Relaxed structures from a DFT study of the 30° Shockley partial in AlSb (F-43m)

They can include metastable forms and reference structures, such as a clean host or a free molecule. Learned potentials proposed many of the starting structures, and made any amorphous part.

A clean dipole's atoms and cell (142 Al and 142 Sb atoms), relaxed in r2SCAN:
284
Lattice="23.0066 -21.2329 1.1945 22.2114 21.2329 -1.3004 0 0 8.7394" pbc="T T T"
Al 29.705 10.886 -0.589
Sb 27.163 10.088 -0.477
Al 14.528 11.159 -0.508
Sb 29.707 13.571 -0.545
Sb 14.551 13.874 -0.512
Sb 17.03 6.636 -0.42
Sb 24.646 6.582 -0.37
Al 27.181 7.425 -0.442
Al 19.577 7.495 -0.375
Sb 19.585 10.166 -0.425
Al 22.126 11.016 -0.42
Sb 22.165 13.684 -0.413
Al 24.703 14.536 -0.443
Al 17.12 14.646 -0.429
Sb 24.79 17.2 -0.386
Al 24.702 3.92 -0.258
Al 19.764 18.151 -0.343
Sb 22.153 3.081 -0.233
Sb 27.299 -0.477 0.021
Sb 19.647 -0.432 -0.014
Al 29.878 0.255 0.043
Al 14.724 0.427 0.014
Al 22.2 0.425 -0.028
Sb 24.889 -3.982 0.187
Al 19.837 -3.086 0.186
Al 27.415 -3.119 0.218
Sb 17.331 -3.952 0.279
Al 17.382 -6.606 0.363
Sb 32.492 -3.812 0.371
Sb 14.837 -7.357 0.521
Al 32.553 -6.5 0.464
Al 12.301 -2.527 0.641
Al 9.972 -6.678 0.668
Sb 10.031 -4.023 0.735
Al 34.935 -2.754 0.738
Sb 40.198 -3.918 0.826
Al 5.12 -3.178 0.862
Al 10.841 -0.107 0.855
Sb 5.472 -0.517 0.959
Sb 43.031 -0.416 0.972
Al 2.951 0.408 1.033
Al 40.529 0.526 1.03
Sb 35.249 0.072 1.135
Sb 40.833 3.181 1.192
Al 5.682 3.94 1.232
Sb 10.813 2.706 1.306
Al 35.909 4.088 1.301
Sb 33.666 2.629 1.393
Sb 35.887 6.724 1.393
Al 8.285 7.418 1.395
Al 30.989 7.25 1.542
Sb 13.256 6.577 1.636
Sb 30.949 9.957 1.577
Al 13.195 3.886 1.714
Sb 28.433 6.534 1.737
Al 15.763 7.531 1.745
Sb 15.784 10.228 1.692
Al 25.912 10.972 1.716
Sb 25.934 13.633 1.732
Al 28.465 14.462 1.658
Al 28.51 3.875 1.849
Sb 20.845 6.619 1.823
Al 23.387 7.464 1.811
Sb 23.378 10.127 1.765
Al 18.33 11.065 1.753
Sb 18.372 13.738 1.758
Al 20.919 14.58 1.776
Sb 21.01 17.247 1.832
Al 23.563 18.105 1.812
Sb 25.967 3.039 1.937
Sb 18.336 3.103 1.905
Al 20.887 3.959 1.935
Sb 23.484 -0.448 2.173
Al 26.032 0.379 2.177
Al 18.381 0.457 2.159
Sb 15.812 -0.466 2.275
Sb 31.31 -0.286 2.264
Sb 26.145 -18.155 2.408
Al 21.144 -17.209 2.447
Sb 21.1 -3.956 2.382
Sb 28.718 -3.965 2.431
Al 23.624 -3.103 2.355
Sb 28.739 -14.624 2.504
Sb 21.185 -14.548 2.515
Al 23.711 -13.693 2.489
Sb 23.724 -11.03 2.508
Al 26.252 -10.165 2.515
Sb 18.647 -7.468 2.543
Sb 26.238 -7.504 2.478
Al 21.168 -6.615 2.473
Al 28.768 -6.621 2.526
Al 16.045 -3.116 2.458
Al 31.189 -2.895 2.507
Al 16.17 -13.594 2.61
Sb 31.307 -11.112 2.597
Al 18.68 -10.121 2.561
Sb 16.144 -10.925 2.659
Al 33.795 -10.116 2.723
Sb 33.813 -7.417 2.675
Al 13.584 -6.441 2.73
Al 11.177 -10.217 2.782
Sb 11.182 -7.559 2.834
Sb 13.487 -3.715 2.754
Al 36.293 -6.403 2.856
Sb 36.307 -3.648 2.924
Al 8.798 -3.184 2.938
Sb 6.305 -4.106 3.033
Al 38.943 -2.996 3.014
Sb 9.288 -0.564 3.03
Sb 1.637 -0.463 3.21
Sb 39.212 -0.341 3.207
Al 6.765 0.375 3.161
Al 44.343 0.455 3.163
Al 36.743 0.683 3.327
Sb 6.937 3.034 3.412
Al 39.654 4.123 3.391
Sb 37.163 3.289 3.473
Al 9.541 3.725 3.481
Al 32.293 3.506 3.637
Sb 9.531 6.453 3.586
Al 34.616 7.508 3.595
Sb 32.249 6.28 3.699
Sb 12.034 10.192 3.736
Al 11.996 7.495 3.785
Al 29.71 10.891 3.781
Sb 29.716 13.579 3.824
Sb 14.474 2.954 3.949
Al 27.185 7.429 3.928
Sb 27.167 10.092 3.893
Sb 19.579 10.157 3.945
Al 22.121 11.011 3.949
Al 14.529 11.163 3.861
Sb 14.551 13.877 3.858
Al 24.699 14.532 3.927
Al 17.121 14.648 3.94
Sb 29.726 2.928 4.032
Sb 17.017 6.61 3.95
Sb 24.65 6.584 4
Al 19.566 7.482 3.995
Sb 22.161 13.68 3.957
Sb 24.783 17.197 3.985
Al 19.766 18.152 4.026
Sb 22.159 3.083 4.136
Al 17.022 3.92 4.059
Al 24.706 3.922 4.111
Sb 19.676 -0.435 4.348
Al 22.219 0.427 4.338
Sb 27.295 -0.476 4.391
Al 14.356 0.28 4.422
Al 29.875 0.255 4.413
Sb 22.368 -18.113 4.621
Al 24.902 -17.252 4.601
Sb 24.89 -3.981 4.557
Al 19.828 -3.091 4.557
Al 27.416 -3.119 4.588
Sb 24.96 -14.586 4.668
Al 27.492 -13.718 4.688
Al 19.953 -13.642 4.71
Sb 19.942 -10.99 4.738
Sb 27.517 -11.049 4.705
Al 22.466 -10.144 4.694
Sb 22.434 -7.488 4.662
Sb 30.055 -7.5 4.73
Al 17.381 -6.602 4.732
Al 24.961 -6.634 4.652
Sb 17.316 -3.948 4.651
Sb 32.492 -3.813 4.741
Sb 17.429 -14.46 4.777
Al 30.055 -10.185 4.769
Al 32.554 -6.501 4.834
Al 14.878 -10.049 4.862
Sb 14.836 -7.356 4.899
Sb 12.417 -11.064 4.951
Al 9.985 -6.668 5.036
Al 12.374 -2.575 4.975
Sb 10.049 -4 5.099
Al 34.935 -2.754 5.108
Sb 40.199 -3.916 5.196
Al 5.11 -3.178 5.234
Al 10.842 -0.022 5.198
Sb 5.457 -0.517 5.333
Sb 43.033 -0.415 5.341
Al 2.942 0.411 5.405
Al 40.53 0.526 5.4
Sb 35.249 0.072 5.505
Sb 40.833 3.181 5.562
Al 5.685 3.941 5.602
Sb 10.801 2.751 5.676
Al 35.909 4.087 5.671
Sb 33.666 2.629 5.763
Sb 35.887 6.723 5.763
Al 8.287 7.413 5.765
Al 30.989 7.252 5.912
Sb 30.95 9.959 5.947
Al 13.203 3.904 6.049
Sb 13.257 6.59 6.002
Al 28.468 14.466 6.026
Sb 28.433 6.534 6.107
Al 15.766 7.535 6.111
Sb 23.379 10.128 6.134
Sb 15.785 10.231 6.06
Al 25.913 10.974 6.085
Al 18.331 11.066 6.122
Sb 25.936 13.635 6.101
Sb 18.372 13.739 6.127
Al 20.919 14.581 6.146
Al 28.51 3.875 6.219
Sb 20.846 6.621 6.191
Al 23.388 7.466 6.18
Sb 21.009 17.247 6.202
Al 23.562 18.105 6.183
Sb 25.966 3.039 6.307
Sb 18.34 3.106 6.27
Al 20.889 3.961 6.301
Sb 15.852 -0.473 6.544
Al 18.404 0.46 6.503
Sb 23.48 -0.447 6.55
Sb 31.311 -0.286 6.632
Al 26.03 0.379 6.55
Sb 21.101 -3.955 6.75
Al 23.624 -3.102 6.723
Sb 26.146 -18.153 6.778
Al 21.143 -17.209 6.817
Sb 26.238 -7.504 6.848
Al 21.168 -6.614 6.844
Sb 28.718 -3.965 6.801
Al 16.042 -3.113 6.845
Sb 28.739 -14.623 6.875
Sb 21.185 -14.548 6.884
Al 23.711 -13.693 6.858
Sb 23.723 -11.031 6.877
Al 26.252 -10.165 6.884
Al 18.681 -10.121 6.93
Sb 18.647 -7.467 6.911
Al 28.768 -6.621 6.895
Al 31.188 -2.894 6.876
Al 16.171 -13.597 6.979
Sb 31.308 -11.116 6.967
Sb 16.146 -10.929 7.028
Sb 33.813 -7.419 7.045
Al 33.796 -10.117 7.095
Al 13.579 -6.418 7.101
Al 11.178 -10.213 7.151
Sb 11.183 -7.553 7.206
Al 36.293 -6.404 7.227
Sb 13.478 -3.683 7.164
Sb 36.308 -3.649 7.294
Al 8.81 -3.178 7.308
Sb 6.314 -4.102 7.395
Al 38.944 -2.996 7.384
Sb 9.312 -0.559 7.389
Al 6.778 0.371 7.517
Al 44.341 0.456 7.535
Sb 1.634 -0.463 7.583
Sb 39.212 -0.341 7.576
Al 36.743 0.683 7.697
Sb 6.937 3.03 7.783
Sb 37.163 3.289 7.843
Al 39.654 4.123 7.762
Al 9.539 3.721 7.876
Al 32.294 3.507 8.006
Sb 9.531 6.45 7.961
Al 34.616 7.509 7.964
Sb 32.249 6.281 8.068
Sb 12.034 10.186 8.107
Al 11.996 7.488 8.16
Sb 14.495 3.042 8.315
Sb 29.727 2.928 8.402
Al 17.052 3.955 8.427
Sb 22.368 -18.113 8.99
Al 24.902 -17.252 8.971
Sb 24.96 -14.586 9.038
Sb 22.435 -7.489 9.032
Al 24.961 -6.634 9.022
Sb 17.429 -14.46 9.148
Al 27.491 -13.718 9.058
Al 19.953 -13.642 9.08
Sb 19.942 -10.99 9.108
Sb 27.517 -11.048 9.075
Al 30.054 -10.184 9.137
Al 22.467 -10.145 9.063
Sb 30.055 -7.499 9.099
Al 14.879 -10.05 9.227
Sb 12.417 -11.063 9.32
